Relaxed structures: Pmc21 ScAlN2(010) [wurtzite (10-10)] on F-43m InP(110)

3 cells of ScAlN2(010) on 2 of InP(110), with [10-1] along [001]; the film is strained by +2.3% and −2.6% in the plane and +0.3% along its normal. The learned potential PET-MAD placed the film on the substrate, for up to three pairs of terminations. DFT then relaxed up to 6 Å on each side of the interface, with the rest of the substrate held and the rest of the film rigid, and the same atoms of each slab alone.

The strained slab of Pmc21 ScAlN2(010) [wurtzite (10-10)] alone (24 Al, 48 N and 24 Sc atoms), relaxed in r2SCAN+rVV10:
96
Lattice="0 5.886 0 -8.3241 0 0 0 0 34.56" pbc="T T F"
Sc -5.314 0.738 6.549
Sc -8.089 2.7 6.549
Sc -2.539 4.662 6.549
N -0.959 1.01 6.588
N -3.734 2.972 6.588
N -6.509 4.934 6.588
Al -2.562 1.687 7.417
Al -5.336 3.649 7.417
Al -8.111 5.611 7.417
N -3.673 0.116 7.552
N -6.448 2.078 7.552
N -0.898 4.04 7.552
N -7.837 0.113 9.246
N -2.288 2.075 9.246
N -5.063 4.037 9.246
Al -6.751 1.649 9.361
Al -1.202 3.611 9.361
Al -3.977 5.573 9.361
Sc -1.134 0.764 10.305
N -5.165 0.949 10.257
Sc -3.908 2.726 10.305
N -7.939 2.911 10.257
Sc -6.683 4.688 10.305
N -2.39 4.873 10.257
Sc -5.294 0.763 12.393
N -1.004 0.947 12.444
Sc -8.068 2.725 12.393
N -3.778 2.909 12.444
Sc -2.519 4.687 12.393
N -6.553 4.87 12.444
Al -2.584 1.65 13.364
Al -5.359 3.612 13.364
Al -8.133 5.574 13.364
N -3.673 0.111 13.472
N -6.448 2.073 13.472
N -0.899 4.035 13.472
N -7.835 0.11 15.154
N -2.286 2.072 15.154
N -5.061 4.034 15.154
Al -6.745 1.649 15.263
Al -1.196 3.611 15.263
Al -3.97 5.573 15.263
Sc -1.131 0.764 16.234
N -5.165 0.946 16.183
Sc -3.905 2.726 16.234
N -7.94 2.908 16.183
Sc -6.68 4.688 16.234
N -2.391 4.87 16.183
Sc -5.294 0.763 18.326
Sc -8.068 2.725 18.326
Sc -2.519 4.687 18.326
N -1.004 0.947 18.377
N -3.778 2.909 18.377
N -6.553 4.87 18.377
Al -2.584 1.65 19.296
Al -5.359 3.612 19.296
Al -8.133 5.574 19.296
N -3.673 0.111 19.404
N -6.448 2.073 19.404
N -0.899 4.035 19.404
N -7.835 0.11 21.086
N -2.286 2.072 21.086
N -5.061 4.034 21.086
Al -6.745 1.649 21.196
Al -1.196 3.611 21.196
Al -3.97 5.573 21.196
N -5.165 0.946 22.116
N -7.94 2.908 22.116
N -2.391 4.87 22.116
Sc -1.131 0.764 22.166
Sc -3.905 2.726 22.166
Sc -6.68 4.688 22.166
Sc -5.292 0.769 24.252
N -1.007 0.944 24.3
Sc -8.067 2.731 24.252
N -3.782 2.906 24.3
Sc -2.518 4.693 24.252
N -6.556 4.869 24.3
Al -2.588 1.652 25.196
Al -5.363 3.614 25.196
Al -8.138 5.576 25.196
N -3.676 0.113 25.308
N -6.451 2.075 25.308
N -0.901 4.037 25.308
N -7.834 0.115 27.002
N -2.284 2.077 27.002
N -5.059 4.039 27.002
Al -6.722 1.69 27.139
Al -1.173 3.652 27.139
Al -3.948 5.615 27.139
Sc -1.151 0.738 27.998
N -5.126 1.003 27.973
Sc -3.925 2.7 27.998
N -7.901 2.965 27.973
Sc -6.7 4.662 27.998
N -2.351 4.927 27.973
